Relaxed point defects in AlGa3In8As12 (P1)

Each is one defect in a periodic cell, named by the atoms that it adds and removes. Nearby atoms may have rearranged, and its site needn't be the most stable one. Unless it was free, the lattice is the bulk crystal's, which may come from another functional.

One interstitial As atom (Al3As37Ga9In24, charge +1), relaxed in r2SCAN:
73
Lattice="9.7107 -0.0009 -6.8564 -0.0016 12.6563 -0.0005 2.4545 -0.0009 13.7502" pbc="T T T"
As 9.462 12.551 -4.152
In 8.507 2.966 -3.427
Ga 4.918 5.334 -3.442
In 8.547 7.378 -3.449
Ga 7.726 11.704 -2.849
As 7.242 5.227 -2.653
As 3.668 7.229 -2.479
As 7.175 9.458 -2.465
As 6.917 1.183 -2.166
In 10.888 11.609 -0.051
In 3.689 3.261 -0.01
In 0.004 5.22 0.019
In 7.356 5.265 -0.019
Ga 3.685 7.3 -0.001
In 3.671 11.622 -0.012
Al 7.214 1.094 0.245
In 7.237 9.5 0.161
As 2.397 1.113 0.769
As 9.604 1.09 0.792
As 2.582 9.341 0.762
As 9.778 9.372 0.798
As 6.131 3.142 0.935
As 5.983 7.327 0.851
As 2.466 5.39 0.972
As 9.805 5.394 0.972
As 6.107 11.714 1.045
In 9.753 1.076 3.427
In 2.707 1.156 3.411
In 2.57 9.295 3.369
In 9.738 9.442 3.434
In 6.136 3.225 3.53
Ga 2.421 5.281 3.451
Ga 9.745 5.337 3.461
In 6.107 7.365 3.469
Ga 6.132 11.634 3.51
As 1.487 11.571 4.129
As 1.3 3.238 4.239
As 8.632 3.315 4.262
As 4.737 5.293 4.286
As 4.998 9.604 4.277
As 8.468 11.594 4.273
As 5.087 0.996 4.45
As 1.278 7.255 4.399
As 8.567 7.281 4.403
Al 4.919 1.016 6.907
In 1.257 3.222 6.865
In 8.542 3.225 6.881
In 4.897 5.287 6.888
Ga 1.252 7.352 6.887
Ga 8.531 7.352 6.882
In 4.887 9.555 6.892
In 8.557 11.59 6.92
As 11.202 11.637 7.446
As 3.757 3.051 7.643
As 7.242 1.074 7.716
As 11.023 2.976 7.684
As 3.577 7.408 7.669
As 10.86 7.373 7.684
As 7.385 9.373 7.715
As 7.371 5.397 7.828
As 3.674 11.729 7.776
In 3.626 3.22 10.238
In 7.062 1.151 10.323
In 3.676 7.368 10.281
In 7.185 9.419 10.327
Ga 3.63 11.655 10.259
As 2.53 9.603 11.036
As 2.535 1.014 11.143
As 6.078 3.414 11.12
As 2.325 5.299 11.135
As 5.931 11.59 11.106
Al 2.564 1.068 13.584
In 2.593 9.353 13.624

One interstitial As atom (Al3As37Ga9In24, charge +3), relaxed in r2SCAN:
73
Lattice="9.7107 -0.0009 -6.8564 -0.0016 12.6563 -0.0005 2.4545 -0.0009 13.7502" pbc="T T T"
As 8.535 11.718 -5.944
In 8.417 7.247 -3.55
In 8.48 3.102 -3.463
Ga 8.452 11.732 -3.491
As 7.142 5.201 -2.608
As 7.331 9.619 -2.619
As 7.308 0.965 -2.454
As 3.672 7.22 -2.462
As 9.715 9.474 -1.715
Al 0.001 1.026 0.004
Al 7.301 1.027 0.021
In 3.659 3.188 -0.01
In 7.302 5.238 0.011
Ga 3.641 7.312 0.011
In 3.65 11.588 0.008
In 7.138 9.541 0.127
As 2.477 9.348 0.735
As 2.322 1.052 0.801
As 9.608 1.119 0.839
As 6.137 3.029 0.822
As 5.952 7.339 0.828
As 9.795 9.385 0.845
As 2.464 5.361 0.932
As 9.748 5.363 0.999
As 6.096 11.768 0.991
In 2.59 9.435 3.325
In 2.539 1.222 3.396
In 6.094 3.119 3.438
Ga 2.51 5.204 3.377
In 9.76 1.098 3.467
Ga 9.743 5.3 3.481
In 6.091 7.372 3.451
Ga 6.089 11.662 3.463
In 9.698 9.469 3.632
As 1.136 11.599 4.236
As 1.238 3.32 4.275
As 8.574 3.303 4.268
As 4.774 5.259 4.266
As 4.997 9.623 4.265
As 8.406 11.641 4.257
As 4.928 0.951 4.431
As 8.546 7.245 4.408
As 1.25 7.274 4.392
Al 4.898 1.035 6.909
In 1.255 3.231 6.901
In 8.523 3.213 6.885
In 4.881 5.239 6.894
Ga 8.504 7.314 6.897
In 4.882 9.536 6.886
In 12.138 9.543 6.869
In 8.512 11.61 6.892
Ga 1.288 7.255 6.964
In 1.328 11.733 6.981
As 10.848 7.378 7.612
As 7.214 1.079 7.683
As 3.727 3.029 7.698
As 11.009 3.027 7.685
As 3.603 7.388 7.693
As 7.388 9.361 7.679
As 7.343 5.372 7.839
As 3.78 11.721 7.869
In 7.313 1.074 10.298
In 3.661 3.107 10.313
Ga 7.287 5.273 10.312
In 3.657 7.368 10.322
In 7.117 9.41 10.27
Ga 3.669 11.656 10.346
As 6.141 3.272 11.126
As 2.349 5.244 11.106
As 2.522 9.619 11.092
As 6 11.609 11.138
As 2.502 0.947 11.283
In 2.458 5.23 13.724

One interstitial As atom (Al3As37Ga9In24, charge -1), loosely relaxed in r2SCAN:
73
Lattice="9.7107 -0.0009 -6.8564 -0.0016 12.6563 -0.0005 2.4545 -0.0009 13.7502" pbc="T T T"
Al 9.709 1.025 -6.825
In 9.693 9.528 -6.842
As 8.599 3.064 -6.062
In 8.507 7.411 -3.456
Ga 8.411 11.653 -3.549
In 8.501 3.112 -3.446
As 7.185 5.269 -2.696
As 7.312 9.629 -2.675
As 7.303 0.949 -2.506
As 3.673 7.29 -2.505
As 3.59 11.608 -2.455
In 7.307 5.249 -0.084
In 10.546 11.541 -0.066
Al 7.252 1.026 -0.022
In 3.603 3.196 -0.019
Ga 3.617 7.339 -0.014
Ga 10.914 7.313 -0.003
In 7.213 9.51 -0.049
In 3.681 11.591 0.127
As 6.115 3.058 0.716
As 5.953 7.345 0.718
As 9.536 1.107 0.833
As 9.67 9.271 0.84
As 2.477 9.353 0.831
As 2.318 1.06 0.855
As 2.475 5.384 0.947
As 9.755 5.357 0.939
As 6.157 11.711 0.968
In 6.129 3.148 3.331
In 6.129 7.36 3.333
Ga 2.443 5.311 3.441
Ga 9.766 5.325 3.427
Ga 6.09 11.657 3.437
In 2.474 1.033 3.508
In 9.71 1.079 3.466
In 9.692 9.434 3.467
In 2.446 9.475 3.471
As 4.999 9.559 4.144
As 0.971 11.585 4.122
As 1.283 3.286 4.236
As 8.598 3.338 4.228
As 4.783 5.261 4.197
As 8.405 11.594 4.231
As 5.004 1.027 4.348
As 8.562 7.241 4.392
As 1.261 7.277 4.377
As 3.321 11.693 6.387
In 4.88 5.216 6.835
In 4.83 9.457 6.787
Al 4.867 0.943 6.884
In 1.233 3.18 6.852
In 8.58 3.252 6.859
Ga 8.545 7.344 6.883
In 8.455 11.606 6.853
As 7.24 1.154 7.622
As 3.53 7.351 7.65
As 7.357 9.334 7.637
As 3.717 2.98 7.661
As 10.866 7.367 7.673
As 7.346 5.393 7.814
As 10.929 11.717 7.75
As 4.743 11.647 8.476
In 7.289 1.054 10.269
In 3.664 3.116 10.276
Ga 7.293 5.321 10.3
In 3.673 7.423 10.282
In 7.26 9.486 10.277
Ga 3.647 11.659 10.57
As 6.146 3.292 11.103
As 2.374 5.276 11.081
As 2.47 9.602 11.149
As 2.457 0.997 11.317
In 2.488 5.268 13.714

One interstitial As atom (Al3As37Ga9In24, charge -3), loosely relaxed in r2SCAN:
73
Lattice="9.7107 -0.0009 -6.8564 -0.0016 12.6563 -0.0005 2.4545 -0.0009 13.7502" pbc="T T T"
In 8.488 3.124 -3.453
Ga 8.468 11.599 -3.539
In 4.852 1.047 -3.411
Ga 4.854 5.284 -3.382
In 8.499 7.355 -3.421
In 4.861 9.408 -3.397
As 7.365 9.582 -2.682
As 7.348 0.94 -2.57
As 3.687 3.265 -2.565
As 7.181 5.244 -2.591
As 3.668 7.236 -2.415
In 7.81 10.643 -0.295
Al 7.551 0.659 -0.117
In 3.673 3.13 0.091
In 7.196 5.315 0.084
Ga 3.589 7.269 0.117
In 3.764 11.449 0.055
As 2.264 0.979 0.78
As 9.772 1.091 0.804
As 6.202 2.994 0.798
As 5.908 7.462 0.846
As 2.353 9.295 0.825
As 9.865 9.33 0.777
As 2.417 5.297 0.99
As 9.738 5.387 0.972
As 5.794 9.986 1.154
As 5.643 0.304 1.282
Ga 6.039 11.514 3.282
In 2.46 1.009 3.421
In 9.704 1.043 3.421
In 5.995 3.029 3.42
In 9.691 9.404 3.378
Ga 2.405 5.263 3.48
Ga 9.692 5.281 3.458
In 5.98 7.329 3.457
In 2.411 9.414 3.452
As 8.516 3.258 4.248
As 8.361 11.548 4.176
As 1.082 11.563 4.226
As 1.269 3.241 4.255
As 4.726 5.183 4.3
As 1.253 7.225 4.418
As 8.5 7.241 4.396
As 4.871 9.572 4.37
As 4.882 0.858 4.509
In 8.458 11.548 6.822
Al 4.856 1.02 6.95
Al 12.133 1.014 6.895
In 8.486 3.18 6.872
In 1.267 3.263 6.893
In 4.894 5.23 6.915
In 12.135 5.227 6.899
Ga 1.261 7.301 6.913
Ga 8.489 7.308 6.886
In 12.074 9.478 6.892
In 1.337 11.561 6.881
In 4.825 9.481 6.956
As 7.191 1.041 7.7
As 10.967 3.017 7.676
As 3.564 7.323 7.75
As 10.798 7.334 7.695
As 7.338 9.322 7.714
As 10.939 11.698 7.746
As 3.737 3.038 7.753
As 7.345 5.353 7.866
As 3.77 11.699 7.921
In 3.649 3.092 10.365
In 3.663 7.358 10.367
Ga 3.664 11.601 10.387
As 2.311 5.233 11.134
As 2.465 9.579 11.129
As 6 11.555 11.168
As 2.457 0.915 11.281

One interstitial As atom (Al3As37Ga9In24, charge +2, atomic moments summing to 0.5 μB), loosely relaxed in r2SCAN:
73
Lattice="9.7107 -0.0009 -6.8564 -0.0016 12.6563 -0.0005 2.4545 -0.0009 13.7502" pbc="T T T"
As 8.557 11.701 -5.972
In 8.488 3.096 -3.458
In 8.488 7.311 -3.507
Ga 8.494 11.705 -3.514
As 7.236 9.572 -2.731
As 7.175 5.223 -2.636
As 7.317 0.931 -2.469
As 3.653 7.209 -2.455
As 9.418 9.85 -1.456
Al 0.017 1.025 -0.005
Al 7.317 0.996 0.003
In 3.677 3.216 -0.006
In 7.345 5.221 -0.021
Ga 3.628 7.309 0.024
In 3.63 11.586 0.014
In 7.068 9.516 0.131
As 2.339 1.076 0.784
As 9.619 1.074 0.834
As 6.166 3.014 0.8
As 5.954 7.289 0.835
As 2.495 9.349 0.786
As 9.87 9.288 0.948
As 9.783 5.347 0.98
As 2.473 5.36 0.967
As 6.088 11.759 0.997
In 2.536 1.239 3.39
In 6.106 3.122 3.417
Ga 2.438 5.315 3.448
In 2.48 9.439 3.403
In 9.751 1.089 3.46
Ga 9.757 5.295 3.46
In 6.077 7.364 3.469
Ga 6.072 11.647 3.484
In 9.674 9.471 3.664
As 4.764 5.237 4.246
As 4.954 9.611 4.245
As 1.205 11.682 4.178
As 1.248 3.334 4.263
As 8.58 3.304 4.254
As 8.391 11.646 4.28
As 4.939 0.96 4.419
As 8.542 7.227 4.417
As 1.252 7.276 4.383
Al 4.909 1.026 6.899
In 1.254 3.194 6.882
In 8.543 3.214 6.875
In 4.904 5.225 6.868
Ga 1.305 7.247 6.891
Ga 8.531 7.304 6.904
In 4.905 9.503 6.862
In 8.513 11.615 6.911
In 1.365 11.714 6.937
As 10.871 7.372 7.628
As 7.22 1.089 7.692
As 3.736 3.02 7.683
As 11.023 3.024 7.68
As 3.613 7.363 7.673
As 7.401 9.353 7.679
As 7.356 5.364 7.84
As 3.808 11.694 7.856
In 7.311 1.072 10.309
In 3.671 3.108 10.295
Ga 7.31 5.28 10.316
In 3.646 7.359 10.299
In 7.068 9.41 10.274
Ga 3.647 11.652 10.335
As 6.15 3.281 11.126
As 2.356 5.235 11.108
As 2.516 9.61 11.084
As 5.97 11.617 11.14
As 2.495 0.952 11.271
In 2.478 5.234 13.729
In 2.465 9.519 13.715

One interstitial As atom (Al3As37Ga9In24, charge -2, atomic moments summing to 0.5 μB), relaxed in r2SCAN:
73
Lattice="9.7107 -0.0009 -6.8564 -0.0016 12.6563 -0.0005 2.4545 -0.0009 13.7502" pbc="T T T"
In 9.685 5.227 -6.839
Ga 8.502 11.611 -3.546
In 4.857 1.044 -3.412
In 8.492 3.112 -3.438
Ga 4.851 5.292 -3.394
In 8.517 7.349 -3.424
In 4.855 9.414 -3.391
As 7.382 9.602 -2.719
As 3.694 3.267 -2.584
As 7.182 5.245 -2.608
As 7.349 0.915 -2.537
As 3.671 7.24 -2.421
In 7.759 10.517 -0.282
Al 7.432 0.901 -0.062
In 3.716 11.444 0.043
In 3.666 3.114 0.06
In 7.238 5.333 0.051
Ga 3.603 7.256 0.102
As 2.256 0.984 0.776
As 9.72 1.045 0.792
As 6.206 3.05 0.784
As 5.924 7.446 0.83
As 2.352 9.276 0.819
As 9.89 9.361 0.777
As 2.432 5.286 0.982
As 9.748 5.385 0.972
As 5.78 9.991 1.191
As 5.615 0.23 1.327
In 2.473 1.021 3.415
In 9.708 1.034 3.421
In 6.021 3.003 3.421
In 5.998 7.313 3.444
In 2.422 9.409 3.444
In 9.692 9.406 3.389
Ga 6.058 11.516 3.361
Ga 2.418 5.256 3.467
Ga 9.701 5.283 3.462
As 8.532 3.254 4.241
As 8.377 11.546 4.202
As 1.104 11.566 4.216
As 1.272 3.24 4.252
As 4.736 5.167 4.278
As 1.267 7.223 4.404
As 8.507 7.241 4.393
As 4.881 9.554 4.37
As 4.884 0.862 4.527
In 8.457 11.551 6.847
Al 12.122 1.025 6.89
In 1.237 3.232 6.883
In 8.484 3.189 6.869
In 4.87 5.222 6.898
Ga 1.257 7.303 6.889
Ga 8.481 7.305 6.884
In 12.068 9.477 6.892
In 1.376 11.572 6.862
Al 4.856 1.033 6.968
In 4.828 9.478 6.963
As 7.194 1.05 7.704
As 10.959 3.02 7.692
As 3.555 7.325 7.745
As 10.793 7.334 7.696
As 7.342 9.322 7.721
As 3.705 3.036 7.755
As 10.944 11.706 7.75
As 7.325 5.354 7.856
As 3.778 11.703 7.924
In 3.648 3.1 10.364
In 3.664 7.355 10.365
Ga 3.656 11.601 10.392
As 2.314 5.235 11.146
As 2.468 9.577 11.129
As 5.997 11.559 11.164
As 2.46 0.921 11.276

One interstitial Ga atom (Al3As36Ga10In24, charge +3), relaxed in r2SCAN:
73
Lattice="9.7107 -0.0009 -6.8564 -0.0016 12.6563 -0.0005 2.4545 -0.0009 13.7502" pbc="T T T"
As 8.594 3.041 -6.049
As 8.531 11.709 -5.897
Ga 4.858 5.333 -3.431
In 8.51 7.41 -3.423
Ga 8.495 11.609 -3.425
In 8.358 3.1 -3.324
As 7.166 5.302 -2.615
As 7.334 9.613 -2.609
As 3.668 7.278 -2.505
As 7.305 0.88 -2.446
In 3.801 3.224 -0.108
Ga 3.707 7.429 -0.062
Al 7.297 0.993 0.028
In 7.304 5.267 0.009
In 7.284 9.532 0.009
In 3.731 11.462 -0.032
In 10.918 3.183 0.167
As 9.615 1.023 0.814
As 2.334 1.107 0.802
As 5.975 7.377 0.823
As 2.45 9.334 0.835
As 9.767 9.354 0.83
As 6.203 3.03 0.85
As 2.43 5.338 0.989
As 9.757 5.399 0.969
As 6.128 11.71 0.992
Ga 1.232 3.203 1.713
In 9.731 1.039 3.449
In 9.723 9.435 3.445
In 2.522 0.94 3.539
In 6.098 3.111 3.472
Ga 9.717 5.336 3.461
Ga 2.49 5.392 3.548
In 6.093 7.406 3.454
In 2.461 9.428 3.462
Ga 6.1 11.608 3.47
As 1.283 3.276 4.233
As 1.096 11.543 4.248
As 8.419 11.576 4.245
As 8.612 3.289 4.251
As 4.809 5.26 4.261
As 4.934 9.616 4.265
As 4.976 0.927 4.431
As 1.244 7.294 4.423
As 8.551 7.278 4.411
Al 12.141 0.951 6.84
In 8.374 3.246 6.85
In 12.085 5.401 6.767
Al 4.885 0.999 6.909
In 4.86 5.288 6.89
Ga 1.234 7.352 6.904
Ga 8.502 7.376 6.884
In 4.872 9.552 6.883
In 12.143 9.558 6.86
In 1.246 11.556 6.882
In 8.53 11.583 6.866
As 7.219 1.056 7.694
As 3.733 3.034 7.657
As 3.557 7.415 7.669
As 10.814 7.45 7.708
As 7.353 9.386 7.697
As 7.338 5.43 7.845
As 3.704 11.713 7.841
In 7.313 1.058 10.317
In 3.641 3.095 10.286
In 3.659 7.417 10.286
In 7.308 9.464 10.316
Ga 3.646 11.618 10.312
As 2.351 5.263 11.036
As 6.149 3.304 11.056
As 2.497 9.617 11.11
As 5.97 11.602 11.118
As 2.488 0.928 11.241

One interstitial Ga atom (Al3As36Ga10In24, charge +1), relaxed in r2SCAN:
73
Lattice="9.7107 -0.0009 -6.8564 -0.0016 12.6563 -0.0005 2.4545 -0.0009 13.7502" pbc="T T T"
As 8.527 11.718 -5.908
In 8.486 3.103 -3.423
Ga 4.85 5.319 -3.42
In 8.496 7.39 -3.431
Ga 8.48 11.642 -3.423
As 7.18 5.259 -2.634
As 7.341 9.617 -2.626
As 7.314 0.938 -2.465
As 3.671 7.269 -2.47
Al 7.294 1.019 0.008
In 3.654 3.246 -0.036
In 7.223 5.28 -0.011
Ga 3.605 7.333 0.019
In 7.214 9.521 -0.013
In 3.668 11.551 -0.043
In 10.84 3.421 0.102
In 10.815 11.393 0.09
As 2.326 1.061 0.632
As 9.629 1.076 0.811
As 6.133 3.032 0.807
As 5.918 7.394 0.817
As 2.473 9.366 0.812
As 9.672 9.243 0.887
As 2.447 5.374 0.962
As 9.655 5.497 1.041
As 6.122 11.72 0.95
In 2.47 1.051 3.199
In 6.088 3.141 3.428
Ga 2.435 5.314 3.45
In 6.069 7.402 3.446
In 2.424 9.432 3.434
Ga 6.085 11.622 3.431
In 9.728 1.072 3.456
Ga 9.711 5.335 3.529
In 9.708 9.432 3.513
As 4.759 5.266 4.242
As 4.914 9.625 4.249
As 1.107 11.589 4.236
As 8.403 11.596 4.246
As 1.286 3.277 4.254
As 8.569 3.297 4.271
As 4.931 0.945 4.366
As 1.248 7.263 4.399
As 8.519 7.278 4.449
Ga 2.352 1.074 6.003
Al 4.918 1.012 6.904
Al 12.125 1.009 6.872
In 8.517 3.221 6.897
In 4.888 5.291 6.869
In 12.149 5.26 6.897
Ga 1.233 7.332 6.875
Ga 8.509 7.341 6.92
In 4.866 9.529 6.872
In 12.15 9.545 6.897
In 8.519 11.579 6.878
As 7.221 1.065 7.692
As 11.009 3.03 7.702
As 3.712 3.07 7.7
As 3.543 7.396 7.683
As 10.841 7.397 7.693
As 7.352 9.365 7.692
As 3.669 11.688 7.843
As 7.342 5.387 7.851
In 7.306 1.059 10.322
In 3.64 3.122 10.334
In 3.663 7.39 10.314
In 7.302 9.43 10.309
Ga 3.648 11.621 10.33
As 6.147 3.297 11.097
As 2.335 5.269 11.122
As 2.497 9.608 11.128
As 5.985 11.575 11.086
As 2.478 0.933 11.256

One interstitial Al atom (Al4As36Ga9In24, charge +3), relaxed in r2SCAN:
73
Lattice="9.7107 -0.0009 -6.8564 -0.0016 12.6563 -0.0005 2.4545 -0.0009 13.7502" pbc="T T T"
As 8.61 3.046 -6.032
As 8.533 11.711 -5.896
Ga 4.855 5.332 -3.43
In 8.509 7.41 -3.426
Ga 8.496 11.61 -3.423
In 8.352 3.1 -3.319
As 7.164 5.303 -2.613
As 7.333 9.614 -2.61
As 3.664 7.275 -2.499
As 7.303 0.881 -2.445
In 3.805 3.223 -0.111
Al 7.299 0.993 0.029
In 7.304 5.272 0.01
Ga 3.697 7.416 -0.05
In 7.283 9.532 0.008
In 3.728 11.471 -0.032
In 10.923 3.184 0.152
As 9.618 1.026 0.812
As 2.327 1.122 0.819
As 6.203 3.031 0.845
As 5.972 7.378 0.823
As 2.451 9.338 0.834
As 9.767 9.353 0.828
As 2.424 5.324 0.987
As 9.76 5.397 0.964
As 6.128 11.712 0.993
Al 1.236 3.205 1.707
In 9.73 1.042 3.449
In 9.719 9.433 3.444
In 2.522 0.932 3.544
In 6.095 3.112 3.468
Ga 9.714 5.335 3.458
Ga 2.487 5.385 3.543
In 6.089 7.406 3.453
In 2.461 9.425 3.461
Ga 6.099 11.608 3.471
As 1.277 3.266 4.209
As 8.607 3.291 4.249
As 8.42 11.577 4.243
As 4.803 5.258 4.26
As 4.933 9.615 4.268
As 1.097 11.538 4.252
As 4.975 0.927 4.432
As 1.244 7.288 4.418
As 8.547 7.276 4.409
Al 12.142 0.954 6.847
In 8.391 3.246 6.849
In 12.082 5.403 6.764
Al 4.892 1.001 6.911
In 4.864 5.288 6.891
Ga 1.236 7.35 6.902
Ga 8.501 7.376 6.884
In 4.874 9.554 6.887
In 12.146 9.561 6.858
In 1.248 11.556 6.887
In 8.531 11.58 6.865
As 7.227 1.058 7.693
As 3.734 3.035 7.657
As 3.559 7.415 7.668
As 10.816 7.452 7.705
As 7.355 9.385 7.7
As 7.343 5.427 7.845
As 3.707 11.717 7.843
In 7.311 1.055 10.315
In 3.64 3.098 10.286
In 3.659 7.419 10.286
In 7.305 9.458 10.319
Ga 3.646 11.62 10.315
As 2.347 5.265 11.035
As 6.148 3.3 11.055
As 2.495 9.618 11.108
As 5.97 11.601 11.118
As 2.489 0.933 11.247

One interstitial In atom (Al3As36Ga9In25, charge +3), relaxed in r2SCAN:
73
Lattice="9.7107 -0.0009 -6.8564 -0.0016 12.6563 -0.0005 2.4545 -0.0009 13.7502" pbc="T T T"
Al 9.71 1.031 -6.854
As 8.535 11.727 -5.945
In 8.405 7.241 -3.558
In 8.482 3.105 -3.462
Ga 8.449 11.741 -3.494
As 7.138 5.201 -2.603
As 7.28 9.639 -2.647
As 7.308 0.97 -2.453
As 3.661 7.216 -2.468
In 9.732 9.438 -1.72
Al 7.3 1.031 0.021
In 3.659 3.198 -0.019
In 7.301 5.234 0.017
Ga 3.651 7.316 0.004
In 3.647 11.596 0
In 7.138 9.556 0.121
As 2.493 9.35 0.742
As 2.324 1.064 0.793
As 9.608 1.124 0.836
As 6.133 3.028 0.823
As 5.96 7.347 0.82
As 2.468 5.368 0.923
As 9.788 9.39 0.912
As 9.745 5.357 1.003
As 6.09 11.773 0.991
In 2.601 9.429 3.322
In 2.557 1.219 3.384
In 6.101 3.118 3.441
Ga 2.524 5.191 3.362
In 6.094 7.38 3.443
In 9.755 1.092 3.466
Ga 9.738 5.291 3.484
Ga 6.084 11.658 3.461
In 9.706 9.457 3.664
As 1.15 11.635 4.209
As 1.248 3.311 4.265
As 8.573 3.294 4.272
As 4.781 5.259 4.257
As 4.996 9.621 4.284
As 8.401 11.634 4.253
As 4.935 0.95 4.433
As 1.272 7.216 4.392
As 8.542 7.237 4.414
Al 4.897 1.034 6.91
In 1.259 3.231 6.894
In 8.522 3.217 6.887
In 4.881 5.241 6.889
Ga 8.5 7.317 6.896
In 4.886 9.539 6.903
In 12.153 9.553 6.88
In 8.51 11.619 6.887
Ga 1.286 7.256 6.989
In 1.317 11.733 6.98
As 10.849 7.388 7.61
As 7.213 1.083 7.685
As 3.729 3.031 7.695
As 11.008 3.035 7.687
As 3.604 7.391 7.698
As 7.392 9.368 7.681
As 7.342 5.375 7.84
As 3.77 11.721 7.866
In 7.314 1.066 10.298
In 3.658 3.105 10.312
Ga 7.285 5.273 10.311
In 3.645 7.362 10.329
In 7.113 9.399 10.269
Ga 3.661 11.658 10.343
As 6.143 3.268 11.119
As 2.343 5.239 11.109
As 2.528 9.617 11.111
As 5.995 11.602 11.128
As 2.495 0.945 11.281
In 2.454 5.237 13.725

One interstitial In atom (Al3As36Ga9In25, charge +1), relaxed in r2SCAN:
73
Lattice="9.7107 -0.0009 -6.8564 -0.0016 12.6563 -0.0005 2.4545 -0.0009 13.7502" pbc="T T T"
In 9.697 9.544 -6.849
As 8.528 11.718 -5.913
In 4.857 1.061 -3.417
In 8.484 3.103 -3.426
Ga 4.852 5.324 -3.422
In 8.498 7.388 -3.427
Ga 8.478 11.638 -3.431
As 7.18 5.258 -2.633
As 7.341 9.614 -2.629
As 7.319 0.935 -2.461
As 3.67 7.269 -2.473
In 3.677 11.532 -0.058
Al 7.283 1.016 0.012
In 3.661 3.265 -0.049
In 7.209 5.285 -0.013
Ga 3.596 7.332 0.011
In 7.199 9.511 -0.02
In 10.836 3.477 0.126
In 10.771 11.349 0.131
As 2.33 1.061 0.552
As 9.602 1.086 0.831
As 6.13 3.034 0.806
As 5.902 7.394 0.819
As 2.473 9.363 0.814
As 9.641 9.203 0.911
As 6.121 11.712 0.949
As 2.445 5.377 0.959
As 9.627 5.529 1.06
In 2.495 1.051 3.102
In 6.098 3.148 3.425
Ga 2.438 5.326 3.446
In 6.066 7.402 3.449
In 2.427 9.425 3.435
Ga 6.097 11.613 3.427
In 9.719 1.077 3.468
Ga 9.71 5.342 3.543
In 9.709 9.423 3.534
As 1.286 3.291 4.235
As 4.76 5.266 4.246
As 1.102 11.576 4.222
As 8.571 3.306 4.281
As 4.915 9.625 4.254
As 8.409 11.59 4.251
As 4.961 0.944 4.353
As 1.247 7.264 4.405
As 8.514 7.275 4.464
In 2.329 1.061 5.964
Al 4.944 1.013 6.923
Al 12.114 1.008 6.854
In 8.522 3.228 6.905
In 4.898 5.302 6.874
In 12.147 5.263 6.902
Ga 1.235 7.332 6.877
Ga 8.515 7.345 6.931
In 4.869 9.525 6.877
In 8.523 11.576 6.878
As 7.243 1.066 7.704
As 11.014 3.028 7.699
As 3.733 3.094 7.718
As 3.542 7.398 7.685
As 10.845 7.399 7.7
As 7.355 9.365 7.691
As 7.349 5.394 7.853
As 3.673 11.669 7.859
In 3.642 3.131 10.343
In 3.663 7.388 10.314
In 7.304 9.425 10.304
Ga 3.652 11.61 10.336
As 6.153 3.302 11.09
As 2.333 5.273 11.129
As 2.499 9.602 11.135
As 5.992 11.57 11.078
As 2.476 0.932 11.243

One interstitial In atom (Al3As36Ga9In25, charge +2, atomic moments summing to 0.6 μB), relaxed in r2SCAN:
73
Lattice="9.7107 -0.0009 -6.8564 -0.0016 12.6563 -0.0005 2.4545 -0.0009 13.7502" pbc="T T T"
As 8.537 11.724 -5.934
In 8.419 7.268 -3.536
Ga 8.46 11.71 -3.476
In 8.49 3.101 -3.45
As 7.146 5.208 -2.609
As 7.228 9.626 -2.649
As 7.312 0.958 -2.454
As 3.657 7.225 -2.473
In 9.732 9.444 -1.714
Al 0.005 1.03 0.007
Al 7.301 1.026 0.022
In 3.664 3.2 -0.028
In 7.302 5.24 0.014
Ga 3.645 7.313 0.001
In 3.65 11.598 -0.005
In 7.157 9.549 0.112
As 2.497 9.353 0.748
As 2.332 1.071 0.781
As 9.61 1.114 0.836
As 6.139 3.029 0.821
As 5.956 7.349 0.823
As 2.476 5.36 0.926
As 9.753 5.366 0.993
As 9.781 9.387 0.961
As 6.095 11.765 0.992
In 2.576 9.438 3.335
In 2.539 1.199 3.385
In 6.112 3.115 3.442
Ga 2.514 5.206 3.38
In 6.089 7.372 3.449
In 9.752 1.085 3.465
Ga 9.738 5.301 3.479
Ga 6.089 11.661 3.468
In 9.702 9.454 3.647
As 1.177 11.675 4.203
As 1.26 3.303 4.253
As 8.586 3.296 4.267
As 4.788 5.243 4.253
As 4.988 9.622 4.267
As 8.404 11.632 4.271
As 4.937 0.957 4.425
As 1.301 7.196 4.358
As 8.539 7.236 4.424
Al 4.896 1.03 6.904
In 1.248 3.227 6.878
In 8.524 3.214 6.886
In 4.882 5.243 6.883
Ga 8.501 7.315 6.9
In 4.878 9.538 6.885
In 12.158 9.55 6.892
In 8.51 11.61 6.897
Ga 1.278 7.279 6.962
In 1.307 11.71 6.967
As 10.848 7.385 7.623
As 7.211 1.081 7.689
As 3.723 3.031 7.69
As 11.011 3.033 7.693
As 3.597 7.391 7.693
As 7.375 9.362 7.672
As 7.342 5.373 7.844
As 3.763 11.72 7.865
In 7.313 1.064 10.304
In 3.655 3.108 10.309
Ga 7.287 5.28 10.315
In 3.644 7.375 10.326
In 7.127 9.416 10.27
Ga 3.652 11.657 10.346
As 6.144 3.272 11.111
As 2.343 5.247 11.109
As 2.522 9.622 11.127
As 5.978 11.607 11.124
As 2.491 0.949 11.282
In 2.462 5.24 13.731
